Relaxed structures: Pm-3m SrTiO3(100) on Pnnm RuP2(101)

5 cells of SrTiO3(100) on 2 of RuP2(101), with [02-1] along [11-1]; the film is strained by −4.5% and −4.9% in the plane and +3.5% along its normal. The learned potential PET-MAD placed the film on the substrate, for up to three pairs of terminations. DFT then relaxed up to 6 Å on each side of the interface, with the rest of the substrate held and the rest of the film rigid, and the same atoms of each slab alone.

The strained slab of Pm-3m SrTiO3(100) alone (75 O, 25 Sr and 25 Ti atoms), relaxed in r2SCAN+rVV10:
125
Lattice="5.8654 5.8914 0 -5.8654 5.8914 0 0 0 32" pbc="T T F"
O 2.992 3.572 6.831
O -0.527 4.75 6.832
O -4.047 5.927 6.831
O 4.165 7.107 6.831
O 0.646 8.285 6.833
Ti 0.052 0.629 7.116
Ti 1.226 4.164 7.116
Ti -2.294 5.342 7.116
Ti 2.399 7.698 7.116
Ti -1.121 8.877 7.116
O 0.65 2.392 7.177
O -2.869 3.571 7.177
O 1.823 5.927 7.177
O -1.697 7.106 7.176
O -0.523 10.64 7.177
O 0.054 0.628 9.031
Sr -1.117 2.984 8.965
O 1.228 4.162 9.031
O -2.292 5.341 9.031
Sr 3.575 5.341 8.965
Sr 0.055 6.519 8.964
Sr -3.464 7.697 8.965
O 2.401 7.697 9.031
O -1.12 8.876 9.031
Sr 1.228 10.053 8.965
O 2.987 3.573 11.019
O -0.532 4.752 11.018
O -4.052 5.93 11.019
O 4.16 7.108 11.019
O 0.641 8.287 11.018
Ti 0.054 0.628 11.054
O 0.642 2.395 11.072
O -2.878 3.573 11.072
Ti 1.227 4.163 11.054
Ti -2.292 5.341 11.054
O 1.815 5.93 11.072
O -1.704 7.108 11.072
Ti 2.4 7.698 11.054
Ti -1.119 8.876 11.054
O -0.531 10.643 11.072
O 0.054 0.628 13.049
Sr -1.119 2.985 13.049
O 1.227 4.163 13.049
O -2.293 5.341 13.049
Sr 3.573 5.341 13.049
Sr 0.054 6.52 13.049
Sr -3.466 7.698 13.049
O 2.4 7.698 13.049
O -1.119 8.876 13.049
Sr 1.227 10.054 13.049
Ti 0.054 0.628 15.068
O 0.64 2.396 15.068
O -2.879 3.574 15.068
O 2.986 3.574 15.068
Ti 1.227 4.163 15.068
O -0.533 4.752 15.068
Ti -2.293 5.341 15.068
O -4.052 5.93 15.068
O 1.813 5.93 15.068
O -1.706 7.109 15.068
O 4.159 7.109 15.068
Ti 2.4 7.698 15.068
O 0.64 8.287 15.068
Ti -1.119 8.876 15.068
O -0.533 10.643 15.068
O 0.054 0.628 17.086
Sr -1.119 2.985 17.086
O 1.227 4.163 17.086
O -2.293 5.341 17.086
Sr 3.573 5.341 17.086
Sr 0.054 6.52 17.086
Sr -3.466 7.698 17.086
O 2.4 7.698 17.086
O -1.119 8.876 17.086
Sr 1.227 10.054 17.086
Ti 0.054 0.628 19.104
O 0.64 2.396 19.104
O -2.879 3.574 19.104
O 2.986 3.574 19.104
Ti 1.227 4.163 19.104
O -0.533 4.752 19.104
Ti -2.293 5.341 19.104
O -4.052 5.93 19.104
O 1.813 5.93 19.104
O -1.706 7.109 19.104
O 4.159 7.109 19.104
Ti 2.4 7.698 19.104
O 0.64 8.287 19.104
Ti -1.119 8.876 19.104
O -0.533 10.643 19.104
O 0.053 0.627 21.104
Sr -1.119 2.986 21.081
O 1.226 4.162 21.104
O -2.293 5.341 21.104
Sr 3.573 5.342 21.081
Sr 0.054 6.521 21.081
Sr -3.466 7.699 21.081
O 2.399 7.697 21.104
O -1.12 8.876 21.104
Sr 1.227 10.056 21.081
O 0.64 2.394 23.125
O -2.879 3.572 23.125
O 2.985 3.569 23.123
O -0.534 4.747 23.123
O -4.054 5.926 23.123
O 1.813 5.929 23.125
O -1.706 7.107 23.125
O 4.158 7.104 23.123
O 0.639 8.282 23.123
O -0.533 10.642 23.125
Ti 0.053 0.629 23.161
Ti 1.226 4.164 23.161
Ti -2.293 5.342 23.161
Ti 2.399 7.699 23.161
Ti -1.12 8.877 23.161
Sr -1.12 2.988 24.995
Sr 3.572 5.344 24.995
Sr 0.053 6.523 24.995
Sr -3.467 7.701 24.995
Sr 1.226 10.057 24.995
O 0.053 0.626 25.137
O 1.226 4.161 25.137
O -2.293 5.34 25.137
O 2.399 7.696 25.137
O -1.12 8.874 25.137

The interface (75 O, 72 P, 36 Ru, 25 Sr and 25 Ti atoms), relaxed in r2SCAN+rVV10:
233
Lattice="5.8654 5.8914 0 -5.8654 5.8914 0 0 0 56" pbc="T T F"
P -1.045 3.719 7.143
P -3.979 5.123 7.138
P 1.887 5.123 7.138
P -1.045 9.611 7.143
Ru 2.664 3.01 7.548
Ru -0.266 5.83 7.546
Ru 5.599 5.83 7.546
Ru 2.664 8.901 7.548
P 0.466 2.193 7.655
P -2.465 6.647 7.653
P 3.4 6.647 7.653
P 0.467 8.085 7.655
P -2.476 3.682 9.547
P 3.39 3.682 9.547
P 0.46 5.158 9.547
P 0.459 11.049 9.547
Ru 1.174 2.941 9.973
Ru -1.756 5.899 9.972
Ru 4.109 5.899 9.972
Ru 1.174 8.832 9.973
P -1.023 2.196 10.347
P -3.952 6.642 10.346
P 1.914 6.642 10.346
P -1.023 8.088 10.347
P 1.951 3.69 12.044
P -0.981 5.147 12.044
P 4.884 5.147 12.044
P 1.951 9.581 12.044
Ru -0.261 2.946 12.452
Ru -3.193 5.891 12.452
Ru 2.672 5.891 12.452
Ru -0.261 8.837 12.452
P 0.46 0.744 12.859
P 0.46 6.636 12.859
P -2.473 8.093 12.859
P 3.392 8.093 12.859
P 0.528 3.69 14.558
P -2.404 5.147 14.558
P 3.461 5.147 14.558
P 0.528 9.581 14.558
Ru -1.684 2.946 14.966
Ru -4.616 5.891 14.966
Ru 1.249 5.891 14.966
Ru -1.684 8.837 14.966
P 1.97 2.202 15.374
P -0.963 6.636 15.374
P 4.902 6.636 15.374
P 1.969 8.093 15.374
P -0.894 3.69 17.072
P -3.827 5.147 17.072
P 2.038 5.147 17.072
P -0.894 9.581 17.072
Ru 2.759 2.946 17.48
Ru -0.174 5.891 17.48
Ru 5.692 5.891 17.48
Ru 2.759 8.837 17.48
P 0.547 2.201 17.888
P -2.386 6.636 17.888
P 3.479 6.636 17.888
P 0.547 8.093 17.888
P -2.317 3.69 19.586
P 3.548 3.69 19.586
P 0.615 5.147 19.586
P 0.615 11.039 19.586
Ru 1.336 2.946 19.994
Ru -1.597 5.891 19.994
Ru 4.269 5.891 19.994
Ru 1.336 8.837 19.994
P -0.876 2.202 20.402
P -3.809 6.636 20.402
P 2.056 6.636 20.402
P -0.876 8.093 20.402
P 2.125 3.69 22.101
P -0.807 5.147 22.101
P 5.058 5.147 22.101
P 2.125 9.581 22.101
Ru -0.087 2.946 22.508
Ru -3.02 5.891 22.508
Ru 2.846 5.891 22.508
Ru -0.087 8.837 22.508
P 0.634 0.744 22.916
P 0.634 6.636 22.916
P -2.299 8.093 22.916
P 3.566 8.093 22.916
P 0.687 3.714 24.608
P 3.62 5.144 24.606
P -2.252 5.153 24.645
P 0.687 9.593 24.594
Ru -1.492 2.976 25.024
Ru -4.453 5.871 24.963
Ru -1.498 8.84 25.009
Ru 1.4 5.904 25.055
P 2.126 2.191 25.367
P 5.075 6.644 25.377
P 2.135 8.109 25.405
P -0.797 6.65 25.493
P -3.772 5.1 27.196
P -0.843 9.568 27.242
P -0.799 3.627 27.259
P 2.121 5.12 27.321
Ru 2.815 2.858 27.389
Ru 5.764 5.908 27.387
Ru 2.844 8.767 27.436
P 0.7 2.14 27.846
P 3.648 6.606 27.846
P -2.271 6.653 27.754
Ru -0.055 5.921 27.902
P 0.702 8.086 27.87
O 0.017 5.532 29.837
Sr -2.357 4.567 30.611
Sr -1.233 8.079 30.636
O -1.296 2.171 30.695
Sr 1.122 3.369 30.708
O 3.511 4.478 30.692
O -3.615 6.894 30.679
Sr 2.264 6.86 30.668
O 1.158 9.338 30.662
Sr -0.07 11.636 30.673
O -1.757 6.304 32.43
O 0.515 7.436 32.418
O -0.653 4.006 32.518
O 1.656 5.137 32.504
Ti -1.241 2.192 32.563
Ti 3.467 4.531 32.576
Ti -3.564 6.885 32.563
Ti 1.123 9.251 32.551
O 0.533 1.602 32.688
O -4.139 5.116 32.731
O 4.05 6.301 32.701
O -2.99 8.656 32.744
O -0.641 9.821 32.728
O 2.86 8.636 32.77
Ti -0.057 5.727 32.882
O -1.203 2.221 34.727
Sr 1.149 3.275 34.712
Sr -2.486 4.496 34.718
O 3.417 4.56 34.722
O -0.063 5.745 34.684
O -3.525 6.872 34.717
Sr 2.376 6.93 34.723
Sr -1.264 8.163 34.725
O 1.091 9.198 34.725
Sr -0.052 11.608 34.669
O 0.531 1.594 36.716
Ti -1.229 2.183 36.716
O -0.643 3.951 36.716
Ti 3.463 4.54 36.716
O -4.162 5.129 36.716
O 1.704 5.129 36.716
Ti -0.056 5.718 36.716
O -1.816 6.307 36.716
O 4.05 6.307 36.716
Ti -3.575 6.896 36.716
O 0.531 7.485 36.716
O -2.989 8.664 36.716
O 2.877 8.664 36.716
Ti 1.117 9.253 36.716
O -0.643 9.842 36.716
O -1.229 2.183 38.734
Sr 1.117 3.361 38.734
Sr -2.402 4.54 38.734
O 3.463 4.54 38.734
O -0.056 5.718 38.734
O -3.575 6.896 38.734
Sr 2.29 6.896 38.734
Sr -1.229 8.075 38.734
O 1.117 9.253 38.734
Sr -0.056 11.609 38.734
O 0.531 1.594 40.753
Ti -1.229 2.183 40.753
O -0.643 3.951 40.753
Ti 3.463 4.54 40.753
O -4.162 5.129 40.753
O 1.704 5.129 40.753
Ti -0.056 5.718 40.753
O -1.816 6.307 40.753
O 4.05 6.307 40.753
Ti -3.575 6.896 40.753
O 0.531 7.485 40.753
O -2.989 8.664 40.753
O 2.877 8.664 40.753
Ti 1.117 9.253 40.753
O -0.643 9.842 40.753
O -1.229 2.183 42.771
Sr 1.117 3.361 42.771
Sr -2.402 4.54 42.771
O 3.463 4.54 42.771
O -0.056 5.718 42.771
O -3.575 6.896 42.771
Sr 2.29 6.896 42.771
Sr -1.229 8.075 42.771
O 1.117 9.253 42.771
Sr -0.056 11.609 42.771
O 0.529 1.585 44.8
Ti -1.23 2.186 44.76
O -0.639 3.947 44.762
Ti 3.462 4.543 44.76
O -4.158 5.125 44.762
O 1.703 5.12 44.8
Ti -0.057 5.721 44.76
O -1.817 6.299 44.8
O 4.054 6.303 44.762
Ti -3.576 6.899 44.76
O 0.534 7.482 44.762
O -2.985 8.66 44.762
O 2.876 8.655 44.8
Ti 1.116 9.256 44.76
O -0.644 9.833 44.8
O -1.229 2.183 46.786
Sr 1.117 3.362 46.848
Sr -2.403 4.54 46.848
O 3.464 4.539 46.786
O -0.056 5.718 46.786
O -3.575 6.896 46.786
Sr 2.29 6.897 46.848
Sr -1.23 8.075 46.848
O 1.117 9.253 46.786
Sr -0.057 11.61 46.848
Ti -1.233 2.183 48.691
O -0.627 3.945 48.693
Ti 3.459 4.54 48.691
O -4.147 5.124 48.693
Ti -0.06 5.718 48.691
O 4.065 6.302 48.693
Ti -3.579 6.896 48.691
O 0.546 7.48 48.693
O -2.974 8.659 48.693
Ti 1.113 9.253 48.691
O 0.539 1.591 48.954
O 1.712 5.126 48.954
O -1.808 6.304 48.954
O 2.885 8.661 48.954
O -0.634 9.839 48.954

The strained slab of Pm-3m SrTiO3(100) alone (75 O, 25 Sr and 25 Ti atoms), relaxed in r2SCAN+rVV10:
125
Lattice="5.8654 5.8914 0 -5.8654 5.8914 0 0 0 32" pbc="T T F"
O -1.227 2.271 6.857
O 3.464 4.627 6.857
O -0.054 5.805 6.857
O -3.574 6.984 6.857
O 1.119 9.34 6.857
Sr 1.117 3.451 7.004
Sr -2.402 4.628 7.005
Sr 2.291 6.985 7.005
Sr -1.228 8.164 7.005
Sr -0.056 11.698 7.005
Ti -1.228 2.271 8.836
Ti 3.463 4.628 8.836
Ti -0.056 5.806 8.835
Ti -3.575 6.985 8.835
Ti 1.117 9.341 8.836
O 0.533 1.681 8.876
O -0.639 4.037 8.873
O -4.158 5.216 8.873
O 1.706 5.216 8.876
O -1.814 6.393 8.875
O 4.054 6.394 8.872
O 0.534 7.572 8.872
O -2.985 8.75 8.873
O 2.878 8.75 8.875
O -0.641 9.929 8.874
O -1.228 2.271 10.89
Sr 1.118 3.449 10.915
Sr -2.401 4.628 10.916
O 3.465 4.628 10.89
O -0.055 5.806 10.89
O -3.574 6.984 10.891
Sr 2.291 6.984 10.916
Sr -1.228 8.162 10.916
O 1.118 9.341 10.89
Sr -0.055 11.698 10.916
O 0.532 1.682 12.896
Ti -1.228 2.271 12.896
O -0.641 4.038 12.896
Ti 3.465 4.628 12.896
O -4.16 5.217 12.896
O 1.705 5.217 12.896
Ti -0.055 5.806 12.896
O -1.814 6.395 12.896
O 4.051 6.395 12.896
Ti -3.574 6.984 12.896
O 0.532 7.573 12.896
O -2.987 8.752 12.896
O 2.878 8.752 12.896
Ti 1.118 9.341 12.896
O -0.641 9.93 12.896
O -1.228 2.271 14.915
Sr 1.118 3.449 14.915
Sr -2.401 4.628 14.915
O 3.465 4.628 14.915
O -0.055 5.806 14.915
O -3.574 6.984 14.915
Sr 2.291 6.984 14.915
Sr -1.228 8.162 14.915
O 1.118 9.341 14.915
Sr -0.055 11.697 14.915
O 0.532 1.682 16.933
Ti -1.228 2.271 16.933
O -0.641 4.038 16.933
Ti 3.465 4.628 16.933
O -4.16 5.217 16.933
O 1.705 5.217 16.933
Ti -0.055 5.806 16.933
O -1.814 6.395 16.933
O 4.051 6.395 16.933
Ti -3.574 6.984 16.933
O 0.532 7.573 16.933
O -2.987 8.752 16.933
O 2.878 8.752 16.933
Ti 1.118 9.341 16.933
O -0.641 9.93 16.933
O -1.228 2.271 18.951
Sr 1.118 3.449 18.951
Sr -2.401 4.628 18.951
O 3.465 4.628 18.951
O -0.055 5.806 18.951
O -3.574 6.984 18.951
Sr 2.291 6.984 18.951
Sr -1.228 8.162 18.951
O 1.118 9.341 18.951
Sr -0.055 11.697 18.951
Ti -1.229 2.274 20.941
O -0.637 4.035 20.942
Ti 3.464 4.631 20.941
O -4.157 5.213 20.942
Ti -0.055 5.809 20.941
O 4.055 6.391 20.942
Ti -3.575 6.987 20.941
O 0.536 7.57 20.942
O -2.983 8.748 20.942
Ti 1.118 9.344 20.941
O 0.531 1.673 20.98
O 1.704 5.208 20.98
O -1.815 6.386 20.98
O 2.877 8.743 20.98
O -0.642 9.921 20.98
O -1.227 2.271 22.966
Sr 1.118 3.45 23.028
Sr -2.401 4.628 23.028
O 3.465 4.627 22.966
O -0.054 5.806 22.966
O -3.574 6.984 22.966
Sr 2.291 6.985 23.028
Sr -1.228 8.163 23.028
O 1.119 9.341 22.966
Sr -0.055 11.698 23.028
Ti -1.232 2.271 24.872
O -0.626 4.033 24.873
Ti 3.461 4.628 24.872
O -4.145 5.212 24.873
Ti -0.059 5.806 24.872
O 4.066 6.39 24.873
Ti -3.578 6.984 24.872
O 0.547 7.568 24.873
O -2.972 8.746 24.873
Ti 1.114 9.341 24.872
O 0.54 1.679 25.134
O 1.713 5.214 25.134
O -1.806 6.392 25.134
O 2.886 8.749 25.134
O -0.633 9.927 25.134
